Relaxed point defects in Bi10Mo3O24 (C2)

Each is one defect in a periodic cell, named by the atoms that it adds and removes. Nearby atoms may have rearranged, and its site needn't be the most stable one. Unless it was free, the lattice is the bulk crystal's, which may come from another functional.

Si in place of one Bi atom (Bi19Mo6O48Si, charge -1), loosely relaxed in r2SCAN:
74
Lattice="-0.8753 5.6584 8.6854 -0.8753 -5.6584 8.6854 11.8669 2.8292 -0.0284" pbc="T T T"
O 2.272 0.967 0.674
O 9.812 2.215 1.962
O 5.091 1.472 2.494
Bi 0.598 0.03 2.83
O 7.38 0.327 3.096
O 2.15 1.493 3.562
O 2.191 -1.372 3.657
Bi 6.883 2.365 3.77
O 11.406 1.289 4.308
O -0.389 1.216 4.397
Bi 4.13 -0.39 4.742
O 8.761 1.459 4.973
Bi 1.277 -2.823 5.122
O 8.918 4.356 5.143
Bi 1.369 2.828 5.191
O 3.565 -2.347 5.601
O 5.937 1.603 5.582
O 3.778 3.222 5.636
O 6.02 4.217 5.773
O 5.941 -1.26 5.943
Bi 10.409 2.819 5.868
Bi 7.665 -0.017 6.51
Bi 7.659 5.51 6.513
Si 5.19 2.868 6.55
O 0.855 -0.826 6.803
O 3.214 0.541 6.998
Bi 4.94 -2.914 7.082
O -0.377 -3.771 7.277
O -0.421 1.976 7.299
O 8.505 -2.053 7.888
Mo 2.109 -0.365 8.004
O 8.483 3.552 8.002
O 9.722 1.068 8.069
Mo 2.114 5.57 8.096
O 9.549 6.729 8.176
O 3.163 -1.708 8.59
Mo -0.84 -2.803 8.688
Mo 10.958 5.756 8.676
O 6.885 6.913 8.719
O 7.104 1.032 8.89
O 3.089 4.337 8.874
O 0.394 4.016 9.206
Mo 7.909 -3.044 9.253
O 0.484 -1.788 9.331
O 1.693 0.73 9.345
Mo 7.947 2.521 9.353
O 6.672 -1.986 9.983
O 10.445 -0.916 10.028
O 10.578 4.773 10.09
Bi 5.172 -0.057 10.247
Bi 5.191 5.381 10.225
O 6.747 3.469 10.275
O 9.151 2.178 10.617
Bi 2.44 -2.925 10.789
Bi 2.451 2.736 10.833
Bi -0.277 -0.016 11.526
O 4.149 1.481 11.463
O 4.105 -1.411 11.629
O 4.088 4.191 11.681
O 6.533 0.428 11.771
O 1.245 1.497 12.227
Bi 8.807 5.655 12.223
Bi 8.87 0.014 12.254
O 1.368 -1.386 12.413
Bi 5.983 2.38 12.648
O 10.539 4.012 13.006
O -1.264 -1.573 13.075
Bi 3.255 -0.458 13.383
O 7.916 1.448 13.715
O 8.035 4.372 13.872
O 5.126 1.386 14.392
Bi 9.528 2.852 14.576
O 0.276 -0.656 15.391
O 2.491 0.932 16.019

Si in place of one Bi atom (Bi19Mo6O48Si, charge +1), loosely relaxed in r2SCAN:
74
Lattice="-0.8753 5.6584 8.6854 -0.8753 -5.6584 8.6854 11.8669 2.8292 -0.0284" pbc="T T T"
O 2.174 0.892 0.707
O 9.859 2.126 1.954
O 5.013 1.418 2.542
Bi 0.529 0.033 2.78
O 7.34 0.327 3.078
O 2.089 1.537 3.452
O 2.181 -1.445 3.614
Bi 6.805 2.297 3.756
O -0.444 1.194 4.402
O 11.391 1.242 4.359
Bi 4.108 -0.598 4.656
O 8.713 1.42 5.008
Bi 1.263 2.797 5.113
O 8.81 4.251 5.211
O 3.767 3.314 5.531
O 5.851 1.598 5.617
O 5.973 -1.417 5.89
Bi 10.321 2.792 5.877
O 1.893 0.301 6.328
Si 4.943 2.704 6.456
Bi 7.677 -0.126 6.552
Bi 7.586 5.304 6.769
Bi 4.931 -3.03 7.031
O 5.888 3.865 7.074
O -0.406 -3.835 7.25
O -0.472 2.001 7.252
O 4.147 1.715 7.61
Mo 2.79 0.458 7.811
O 8.463 -2.082 7.947
O 9.578 0.913 8.041
O 8.644 3.552 8.048
Mo 2.032 5.526 8.105
O 3.518 -1.093 8.172
O 9.435 6.648 8.165
Mo 10.94 -0.069 8.643
Mo 10.898 5.727 8.651
O 6.851 6.839 8.732
O 6.967 1.167 8.831
O 3.04 4.288 8.859
O 0.309 4.026 9.146
O 0.353 -1.814 9.177
O 1.795 0.944 9.156
Mo 7.908 -3.132 9.283
Mo 7.947 2.538 9.358
O 6.68 -2.118 10.094
O 10.438 -1 10.077
O 10.589 4.735 10.083
O 6.811 3.574 10.242
Bi 5.17 5.371 10.175
Bi 5.194 -0.135 10.333
O 9.086 2.058 10.641
Bi 2.388 -2.971 10.734
Bi 2.427 2.736 10.818
Bi -0.421 -0.076 11.443
O 4.008 1.333 11.501
O 4.086 4.122 11.614
O 4.056 -1.447 11.682
O 6.518 0.352 11.854
O 1.323 -1.408 12.246
O 1.218 1.38 12.218
Bi 8.797 -0.052 12.288
Bi 8.797 5.629 12.257
Bi 6.058 2.276 12.795
O -1.293 -1.593 13.006
O 10.541 3.984 12.993
Bi 2.974 -0.252 13.147
O 7.935 1.436 13.728
Bi 0.374 2.737 13.751
O 8.045 4.325 13.908
O 2.746 3.081 14.135
O 5.114 1.186 14.427
Bi 9.552 2.802 14.586
O 0.252 -0.676 15.35
O 2.375 0.958 16.093

Si in place of one Bi atom (Bi19Mo6O48Si, atomic moments summing to 0.9 μB), loosely relaxed in r2SCAN:
74
Lattice="-0.8753 5.6584 8.6854 -0.8753 -5.6584 8.6854 11.8669 2.8292 -0.0284" pbc="T T T"
Mo 8.808 2.446 0.587
O 2.183 0.897 0.715
O 9.732 2.141 2.093
O 5.001 1.372 2.572
Bi 0.529 0.005 2.809
O 7.36 0.328 3.072
O 2.083 1.542 3.447
O 2.209 -1.453 3.59
Bi 6.821 2.321 3.698
O -0.421 -1.568 4.376
O -0.414 1.206 4.406
Bi 4.15 -0.583 4.632
O 8.77 1.457 4.986
Bi 1.283 2.815 5.099
O 8.837 4.273 5.222
O 3.638 -2.552 5.48
O 3.753 3.331 5.548
O 5.84 1.621 5.611
O 5.974 -1.408 5.842
Bi 10.311 2.813 5.864
O 1.881 0.297 6.339
Si 4.937 2.704 6.453
Bi 7.66 -0.176 6.569
Bi 7.51 5.327 6.818
Bi 4.983 -3.01 7.05
O 5.85 3.875 7.096
O -0.401 -3.784 7.248
O -0.524 2.104 7.23
O 4.142 1.719 7.607
Mo 2.788 0.461 7.812
O 8.168 -2.054 7.871
O 9.586 0.951 8.07
O 8.628 3.57 8.056
Mo 2.057 5.548 8.108
O 3.513 -1.091 8.186
O 9.429 6.787 8.249
Mo 10.923 -0.07 8.66
Mo 10.89 5.801 8.658
O 6.792 6.684 8.72
O 6.985 1.147 8.847
O 3.052 4.291 8.837
O 1.773 0.939 9.139
O 0.33 4.057 9.151
O 0.334 -1.855 9.305
Mo 7.97 2.522 9.359
O 10.354 -1.094 9.993
O 6.466 -2.279 10.122
O 10.596 4.78 10.065
Bi 5.223 5.394 10.142
Bi 5.304 -0.317 10.271
O 6.83 3.547 10.254
O 9.127 2.065 10.632
Bi 2.401 -2.993 10.734
Bi 2.497 2.724 10.84
Bi -0.397 -0.073 11.449
O 4.045 1.284 11.524
O 4.123 4.088 11.629
O 4.074 -1.487 11.683
O 6.534 0.288 11.849
O 1.337 -1.399 12.229
O 1.261 1.387 12.224
Bi 8.788 5.689 12.248
Bi 8.788 -0.057 12.317
Bi 5.999 2.226 12.722
O -1.265 -1.577 12.988
O -1.289 1.164 13.026
Bi 3.005 -0.249 13.116
O 7.954 1.475 13.671
Bi 0.406 2.746 13.744
O 8.063 4.356 13.904
O 5.105 1.177 14.421
Bi 9.534 2.818 14.537
O 0.278 -0.627 15.345
O 2.403 0.998 16.135

Si in place of one Bi atom (Bi19Mo6O48Si, charge +1), loosely relaxed in HSE06:
74
Lattice="-0.8753 5.6584 8.6854 -0.8753 -5.6584 8.6854 11.8669 2.8292 -0.0284" pbc="T T T"
O 2.234 0.864 0.719
O 9.838 2.113 1.914
O 5.006 1.415 2.556
Bi 0.527 0.041 2.783
O 7.337 0.336 3.09
O 2.061 1.551 3.436
O 2.192 -1.442 3.617
Bi 6.778 2.285 3.756
O 11.398 1.257 4.35
O 11.421 4.034 4.36
Bi 4.124 -0.628 4.675
O 8.726 1.438 5.01
Bi 1.246 2.811 5.091
O 8.822 4.285 5.232
O 3.768 3.333 5.52
O 5.837 1.603 5.591
O 5.981 -1.425 5.895
Bi 10.324 2.815 5.855
O 1.879 0.283 6.354
Si 4.938 2.702 6.442
Bi 7.688 -0.142 6.56
Bi 7.579 5.264 6.8
Bi 4.939 -3.045 7.021
O 5.886 3.852 7.032
O -0.395 -3.841 7.275
O -0.46 1.987 7.275
O 4.142 1.72 7.559
Mo 2.799 0.468 7.798
O 8.423 -2.092 7.942
O 9.601 0.896 8.029
O 8.603 3.553 8.055
Mo 2.065 5.515 8.107
O 9.446 6.616 8.14
O 3.534 -1.059 8.17
Mo 10.943 -0.079 8.644
Mo 10.895 5.715 8.649
O 6.849 6.843 8.733
O 6.974 1.197 8.843
O 3.053 4.282 8.849
O 1.834 0.952 9.143
O 0.346 -1.848 9.2
O 0.283 4.009 9.155
Mo 7.884 -3.131 9.277
Mo 7.938 2.547 9.374
O 10.444 -1.022 10.049
O 6.676 -2.131 10.085
O 10.574 4.722 10.06
Bi 5.173 5.366 10.215
O 6.82 3.576 10.256
Bi 5.173 -0.139 10.361
O 9.084 2.053 10.62
Bi 2.379 -2.997 10.733
Bi 2.427 2.734 10.837
Bi -0.426 -0.059 11.456
O 3.999 1.328 11.501
O 4.084 4.124 11.628
O 4.054 -1.446 11.683
O 6.512 0.358 11.853
O 1.313 -1.402 12.248
O 1.202 1.403 12.209
Bi 8.78 -0.021 12.306
Bi 8.792 5.666 12.275
Bi 6.046 2.255 12.81
O -1.289 -1.582 13.004
O 10.542 3.995 12.995
Bi 2.962 -0.293 13.151
O 7.954 1.488 13.682
Bi 0.375 2.757 13.725
O 8.072 4.363 13.932
O 2.749 3.081 14.149
O 5.118 1.194 14.434
Bi 9.554 2.821 14.574
O 0.276 -0.686 15.38
O 2.392 0.933 16.095

Si in place of one Bi atom (Bi19Mo6O48Si, atomic moments summing to 0.9 μB), loosely relaxed in HSE06:
74
Lattice="-0.8753 5.6584 8.6854 -0.8753 -5.6584 8.6854 11.8669 2.8292 -0.0284" pbc="T T T"
Mo 8.786 2.431 0.579
O 2.246 0.884 0.718
O 9.707 2.118 2.054
O 5.005 1.377 2.555
Bi 0.534 0.009 2.826
O 7.355 0.334 3.078
O 2.069 1.556 3.438
O 2.213 -1.453 3.601
Bi 9.656 0.067 3.575
Bi 6.796 2.313 3.69
O -0.411 -1.558 4.363
O -0.41 1.208 4.402
Bi 4.162 -0.622 4.66
O 8.787 1.492 4.969
Bi 1.277 2.827 5.089
O 8.855 4.317 5.239
O 3.641 -2.564 5.488
O 3.748 3.347 5.531
O 5.823 1.632 5.578
O 5.977 -1.416 5.852
Bi 10.305 2.837 5.852
O 1.883 0.285 6.368
Si 4.927 2.708 6.433
Bi 7.664 -0.205 6.591
Bi 7.494 5.301 6.857
Bi 4.987 -3.033 7.039
O 5.846 3.872 7.066
O -0.394 -3.785 7.262
O -0.524 2.126 7.254
O 4.137 1.727 7.565
Mo 2.805 0.47 7.809
O 8.11 -2.063 7.876
O 9.599 0.926 8.054
O 8.581 3.566 8.063
Mo 2.094 5.538 8.112
O 3.538 -1.061 8.185
O 9.414 6.787 8.238
Mo 10.923 -0.079 8.655
Mo 10.873 5.818 8.659
O 6.774 6.673 8.727
O 3.056 4.284 8.843
O 6.995 1.158 8.865
O 1.82 0.951 9.139
O 0.297 4.06 9.161
O 0.318 -1.881 9.314
Mo 7.956 2.524 9.373
O 10.361 -1.109 9.962
O 10.576 4.787 10.035
O 6.466 -2.284 10.127
Bi 5.222 5.385 10.175
Bi 5.308 -0.351 10.293
O 6.831 3.535 10.265
O 9.119 2.064 10.609
Bi 2.392 -3.015 10.725
Bi 2.504 2.712 10.86
Bi -0.4 -0.067 11.455
O 4.04 1.28 11.529
O 4.119 4.091 11.648
O 4.074 -1.49 11.684
O 6.532 0.28 11.852
O 1.332 -1.39 12.231
O 1.247 1.397 12.217
Bi 8.777 -0.037 12.326
Bi 5.98 2.195 12.719
O -1.25 -1.569 12.988
O -1.286 1.164 13.019
Bi 2.997 -0.272 13.11
O 7.975 1.536 13.612
Bi 0.405 2.757 13.724
O 8.095 4.397 13.939
O 5.119 1.184 14.431
Bi 9.54 2.835 14.524
O 0.313 -0.639 15.377
O 2.439 0.962 16.135

Si in place of one Bi atom (Bi19Mo6O48Si, charge -1), relaxed in HSE06:
74
Lattice="-0.8753 5.6584 8.6854 -0.8753 -5.6584 8.6854 11.8669 2.8292 -0.0284" pbc="T T T"
O 2.312 0.953 0.674
O 9.785 2.208 1.931
O 5.085 1.47 2.509
Bi 0.604 0.045 2.839
O 7.377 0.329 3.104
O 2.132 1.517 3.547
O 2.185 -1.364 3.66
Bi 6.874 2.347 3.766
O 11.409 1.305 4.309
O -0.39 1.22 4.392
Bi 4.138 -0.413 4.755
O 8.765 1.466 4.977
Bi 1.278 -2.8 5.105
Bi 1.369 2.853 5.171
O 8.935 4.372 5.158
O 3.569 -2.351 5.599
O 5.94 1.616 5.568
O 3.792 3.227 5.637
O 6.024 4.22 5.77
O 5.939 -1.259 5.942
Bi 10.421 2.831 5.859
Bi 7.667 -0.027 6.507
Bi 7.664 5.496 6.512
Si 5.203 2.866 6.554
O 0.873 -0.839 6.827
O 3.21 0.525 7.007
Bi 4.941 -2.929 7.06
O -0.368 -3.774 7.3
O -0.414 1.971 7.317
O 8.474 -2.062 7.887
Mo 2.119 -0.366 8.003
O 9.736 1.05 8.046
O 8.446 3.544 8.011
Mo 2.141 5.569 8.103
O 9.571 6.71 8.159
O 3.16 -1.697 8.589
Mo -0.843 -2.801 8.684
Mo 10.961 5.748 8.675
O 6.885 6.925 8.713
O 7.094 1.055 8.887
O 3.096 4.342 8.877
Mo 7.888 -3.039 9.245
O 0.383 3.992 9.218
O 0.464 -1.807 9.346
O 1.72 0.719 9.338
Mo 7.924 2.527 9.358
O 6.666 -1.994 9.972
O 10.436 -0.918 9.998
O 10.569 4.769 10.069
Bi 5.165 -0.071 10.269
O 6.733 3.464 10.273
Bi 5.184 5.378 10.255
O 9.127 2.17 10.592
Bi 2.438 -2.935 10.787
Bi 2.451 2.726 10.837
Bi -0.28 -0.001 11.536
O 4.155 1.486 11.452
O 4.103 -1.411 11.632
O 4.077 4.194 11.69
O 6.53 0.426 11.77
O 1.228 1.519 12.211
Bi 8.807 5.681 12.243
Bi 8.871 0.038 12.273
O 1.364 -1.373 12.417
Bi 5.977 2.353 12.641
O 10.539 4.016 13.008
O -1.262 -1.559 13.076
Bi 3.263 -0.488 13.386
O 7.922 1.456 13.71
O 8.051 4.394 13.885
O 5.128 1.385 14.383
Bi 9.526 2.869 14.568
O 0.303 -0.663 15.424
O 2.503 0.916 16.021
